Relaxed crystal structures

Y2Ni2Sn (P4/mbm), relaxed in r2SCAN:
{"group": "P4/mbm", "cell": {"a": 7.311, "c": 3.7}, "sites": [["Y", "4g", 0.1764, 0.6764, 0], ["Ni", "4h", 0.3817, 0.8817, 0.5], ["Sn", "2b", 0, 0, 0.5]]}

Sc2NiSi2 (P4/mbm), relaxed in r2SCAN:
{"group": "P4/mbm", "cell": {"a": 6.127, "c": 4.23}, "sites": [["Sc", "4g", 0.1706, 0.6706, 0], ["Si", "4h", 0.3596, 0.8596, 0.5], ["Ni", "2b", 0, 0, 0.5]]}
